Relaxed surfaces of La3MnPTeO3 (P4/nmm)

Miller indices refer to the conventional cell with roughly a = 4.1 Å, c = 22.0 Å. A slab's termination, or an adsorbate's site, needn't be the most stable one. Unless it was free, the lattice is the bulk crystal's, which may come from another functional.

A (105) slab (24 La, 8 Mn, 24 O, 8 P and 8 Te atoms), relaxed in r2SCAN:
72
Lattice="4.1013 0 0 0 30.0832 0 0 0 26.1593" pbc="T T F"
O 1.025 19.555 7.849
O 3.076 10.504 7.938
O 3.076 28.598 7.887
Mn 3.076 4.455 8.121
P 3.076 2.083 8.504
La 3.076 20.44 8.55
Te 1.025 23.473 8.519
La 1.025 11.394 8.639
Te 3.076 14.443 8.584
La 1.025 17.289 8.573
La 3.076 26.335 8.555
La 1.025 29.469 8.629
La 3.076 8.248 8.68
P 1.025 5.542 8.753
O 3.076 18.194 9.301
O 1.025 27.221 9.302
Mn 1.025 3.106 9.358
O 1.025 9.146 9.384
O 1.025 16.849 10.849
O 3.076 25.882 10.816
Mn 3.076 1.773 10.892
O 3.076 7.791 10.929
La 3.076 23.576 11.399
P 3.076 29.451 11.401
Te 3.076 11.572 11.546
La 1.025 14.528 11.483
Te 1.025 20.609 11.484
La 3.076 5.45 11.594
La 3.076 17.698 11.675
La 1.025 26.755 11.676
P 1.025 2.754 11.816
La 1.025 8.638 11.773
Mn 1.025 0.361 12.333
O 3.076 15.435 12.342
O 1.025 24.454 12.271
O 1.025 6.387 12.411
O 3.076 23.027 13.749
O 1.025 13.98 13.816
Mn 3.076 29.053 13.826
O 3.076 4.96 13.889
P 3.076 26.659 14.342
La 3.076 20.776 14.387
La 3.076 2.66 14.485
La 1.025 11.719 14.483
Te 1.025 17.841 14.614
La 1.025 23.964 14.566
Te 3.076 8.804 14.677
La 3.076 14.888 14.674
La 1.025 5.839 14.761
P 1.025 30.046 14.758
O 1.025 21.623 15.231
O 1.025 3.531 15.343
O 3.076 12.566 15.31
Mn 1.025 27.641 15.267
O 3.076 20.267 16.776
Mn 3.076 26.308 16.801
O 3.076 2.193 16.857
O 1.025 11.222 16.858
P 3.076 23.872 17.406
La 3.076 18.019 17.52
La 1.025 21.165 17.48
La 3.076 30.029 17.531
La 1.025 3.079 17.605
Te 3.076 5.939 17.641
La 1.025 8.977 17.609
La 3.076 12.128 17.585
Te 1.025 14.972 17.575
P 1.025 27.33 17.655
Mn 1.025 24.958 18.039
O 1.025 18.91 18.222
O 1.025 0.816 18.273
O 3.076 9.861 18.31

A (001) slab (12 La, 4 Mn, 12 O, 4 P and 4 Te atoms), relaxed in r2SCAN with the first 22 atoms held:
36
Lattice="5.8 0 0 0 5.8 0 0 0 37.6511" pbc="T T F"
La 4.35 0 12.337
La 1.45 2.9 12.337
P 1.45 0 14.167
P 4.35 2.9 14.167
Mn 0 1.45 15.517
Mn 2.9 1.45 15.517
Mn 0 4.35 15.517
Mn 2.9 4.35 15.517
P 4.35 0 16.867
P 1.45 2.9 16.867
La 1.45 0 18.697
La 4.35 2.9 18.697
O 0 1.45 19.907
O 2.9 1.45 19.907
O 0 4.35 19.907
O 2.9 4.35 19.907
La 4.35 0 21.115
La 1.45 2.9 21.115
Te 1.45 0 23.214
Te 4.35 2.9 23.214
La 4.35 0 25.312
La 1.45 2.9 25.312
Te 4.35 0 8.106
La 1.45 0 9.918
La 4.35 2.9 9.918
O 0.023 1.473 11.124
O 2.876 1.474 11.124
O 0.024 4.326 11.124
O 2.877 4.327 11.124
O 2.924 1.426 26.523
O 5.776 1.426 26.523
O 2.924 4.374 26.523
O 5.776 4.374 26.523
La 1.45 0 27.731
La 4.35 2.9 27.731
Te 1.45 2.9 29.537

A (1 1 10) slab (36 La, 12 Mn, 36 O, 12 P and 12 Te atoms), relaxed in r2SCAN:
108
Lattice="5.8 0 0 0 36.4075 0 0 0 26.5567" pbc="T T F"
Te 2.791 3.44 7.794
La 2.877 6.954 7.888
O 1.368 34.645 7.874
O 4.255 8.795 8.044
P 3.002 13.631 7.963
Mn 4.777 15.114 8.001
O 1.535 8.807 8.059
La 2.408 36.341 8.214
La 2.914 10.539 8.409
La 5.768 4.456 9.523
La 0.081 29.769 9.529
O 1.494 31.604 9.547
O 4.572 31.646 9.538
La 0.235 33.417 9.523
Te 5.595 0.949 9.64
O 1.415 6.391 9.586
O 4.338 6.386 9.582
La 5.788 8.344 9.728
Te 0.021 26.252 9.733
P 0.021 11.605 9.76
Mn 1.45 13.646 9.823
Mn 4.347 13.517 9.985
La 0.027 19.082 9.976
P 5.779 15.632 10.071
O 1.377 20.947 10.071
O 4.472 20.942 10.066
La 0.024 22.7 10.29
O 4.393 29.334 11.25
La 3.019 31.29 11.235
Te 2.871 34.966 11.208
La 2.87 2.241 11.269
P 2.914 9.347 11.327
O 1.525 29.339 11.278
O 1.403 4.073 11.373
O 4.327 4.073 11.379
La 2.873 5.961 11.445
La 2.925 27.375 11.36
La 2.942 16.583 11.618
Mn 1.46 11.303 11.661
Mn 4.364 11.297 11.674
O 1.497 18.538 11.652
O 4.367 18.543 11.659
La 2.929 20.507 11.764
Te 2.906 23.936 11.797
P 2.891 13.259 11.892
P 5.799 7.007 12.901
Te 0.006 32.645 12.992
La 5.769 36.236 12.955
O 1.419 1.699 13.082
O 4.322 1.707 13.094
La 0.035 29.012 13.141
La 5.774 3.632 13.224
Mn 1.442 8.957 13.242
O 1.47 27.149 13.246
Mn 4.368 8.956 13.255
La 0.036 14.28 13.274
O 4.34 27.17 13.252
O 1.488 16.205 13.404
O 4.391 16.214 13.415
La 5.776 25.308 13.356
La 0.041 18.083 13.543
Te 0.004 21.674 13.506
P 0.011 10.906 13.596
P 2.919 4.653 14.606
Te 2.905 30.383 14.701
La 2.881 33.812 14.734
Mn 1.446 6.615 14.823
Mn 4.35 6.61 14.836
O 1.443 35.777 14.838
O 4.313 35.782 14.846
La 2.868 1.329 14.88
La 2.937 11.952 15.053
O 1.484 13.84 15.119
O 4.407 13.84 15.125
La 2.885 26.944 15.138
P 2.896 8.566 15.17
La 2.94 15.672 15.229
O 1.417 24.985 15.248
O 4.286 24.98 15.22
Te 2.939 19.354 15.291
La 2.792 23.03 15.263
La 5.786 31.619 16.207
P 0.032 2.281 16.427
O 1.339 33.378 16.432
O 4.433 33.373 16.427
Mn 1.463 4.396 16.512
La 5.783 35.237 16.522
Mn 4.36 4.266 16.674
P 5.789 6.307 16.737
La 0.022 9.568 16.769
Te 5.789 28.068 16.765
O 1.472 11.527 16.916
O 4.396 11.521 16.911
Te 0.215 16.963 16.857
La 0.042 13.456 16.975
La 5.575 20.903 16.975
O 1.239 22.674 16.96
O 4.316 22.716 16.951
La 5.73 24.551 16.968
La 2.896 7.374 18.089
La 3.403 17.979 18.284
O 4.275 9.105 18.439
Mn 1.033 2.799 18.497
P 2.809 4.283 18.535
O 1.555 9.117 18.453
La 2.933 10.958 18.61
O 4.442 19.675 18.625
Te 3.02 14.473 18.704
